Relaxed structures from a DFT study of gaseous GeMe3(O2CH); name: (formato)trimethylgermane

They can include metastable forms and fragments. An ion may have rearranged or come apart. Learned potentials proposed many of the starting structures.

The neutral form of GeMe3(O2CH) (4 C, 1 Ge, 10 H and 2 O atoms, singlet), relaxed in ωB97X-D3(BJ):
17
pbc="F F F"
Ge -0.208 -0.124 -0.114
C 0.005 -1.239 1.454
H -0.226 -2.286 1.203
H 1.036 -1.175 1.828
H -0.684 -0.913 2.247
C 1.128 -0.397 -1.489
H 2.135 -0.346 -1.055
H 1.033 0.374 -2.268
H 0.984 -1.382 -1.959
C -2.015 -0.161 -0.814
H -2.738 0.098 -0.027
H -2.123 0.559 -1.639
H -2.257 -1.166 -1.193
O 2.007 1.35 1.149
C 1.031 2.044 0.976
O -0.104 1.648 0.432
H 0.995 3.115 1.269

The cation of GeMe3(O2CH) (4 C, 1 Ge, 10 H and 2 O atoms, charge +1, doublet), relaxed in ωB97X-D3(BJ):
17
pbc="F F F"
Ge 0.106 -0.325 0.101
C -0.761 -0.299 1.806
H -1.831 -0.077 1.703
H -0.284 0.453 2.451
H -0.632 -1.295 2.258
C -0.343 -1.205 -1.538
H -1.391 -1.025 -1.809
H 0.318 -0.848 -2.341
H -0.18 -2.283 -1.389
C -1.054 1.751 -0.604
H -2.09 1.398 -0.638
H -0.516 1.876 -1.55
H -0.741 2.363 0.248
O 1.848 -1.223 0.56
C 2.415 -0.123 0.334
O 1.637 0.836 -0.022
H 3.5 0.028 0.429

The anion of GeMe3(O2CH) (4 C, 1 Ge, 10 H and 2 O atoms, charge -1, doublet), relaxed in ωB97X-D3(BJ):
17
pbc="F F F"
Ge -0.462 -1.308 -0.378
C 0.137 -1.283 1.486
H 0.844 -2.101 1.692
H 0.645 -0.316 1.635
H -0.72 -1.368 2.173
C 0.963 -0.687 -1.568
H 1.392 0.213 -1.097
H 0.56 -0.436 -2.562
H 1.75 -1.448 -1.682
C -2.118 -0.288 -0.627
H -2.919 -0.671 0.025
H -1.879 0.754 -0.357
H -2.458 -0.337 -1.674
O 2.108 1.621 0.854
C 1.067 2.306 0.73
O -0.077 1.94 0.366
H 1.169 3.409 0.984

The neutral form of GeMe2(O2CH) (3 C, 1 Ge, 7 H and 2 O atoms, doublet), relaxed in ωB97X-D3(BJ):
13
pbc="F F F"
Ge 0.318 -0.569 -0.316
C 0.297 -0.455 1.633
H -0.52 -1.063 2.042
H 1.258 -0.803 2.04
H 0.146 0.598 1.919
C 1.734 0.515 -1.118
H 1.628 1.551 -0.759
H 1.658 0.507 -2.214
H 2.722 0.131 -0.823
O -1.174 0.371 -0.913
C -2.353 -0.131 -0.582
O -2.525 -1.155 0.037
H -3.188 0.505 -0.944

The cation of GeMe2(O2CH) (3 C, 1 Ge, 7 H and 2 O atoms, charge +1, singlet), relaxed in ωB97X-D3(BJ):
13
pbc="F F F"
Ge 0.104 0.011 0.046
C 0.178 -0.248 1.927
H -0.83 -0.44 2.32
H 0.833 -1.105 2.148
H 0.598 0.652 2.401
C 1.494 0.387 -1.194
H 1.992 1.326 -0.906
H 1.082 0.48 -2.208
H 2.233 -0.429 -1.165
O -1.203 -1.166 -0.746
C -1.982 -0.164 -0.869
O -1.512 0.943 -0.444
H -2.987 -0.248 -1.309

The anion of GeMe2(O2CH) (3 C, 1 Ge, 7 H and 2 O atoms, charge -1, singlet), relaxed in ωB97X-D3(BJ):
13
pbc="F F F"
Ge 0.116 0.947 -0.06
C -1.134 0.2 -1.458
H -1.414 -0.842 -1.225
H -0.679 0.226 -2.463
H -2.054 0.813 -1.487
C -1.001 0.383 1.524
H -0.46 0.529 2.474
H -1.295 -0.678 1.446
H -1.919 1 1.559
O 3.255 -1.607 -0.058
C 2.489 -0.651 -0.079
O 1.199 -0.71 -0.006
H 2.896 0.388 -0.168
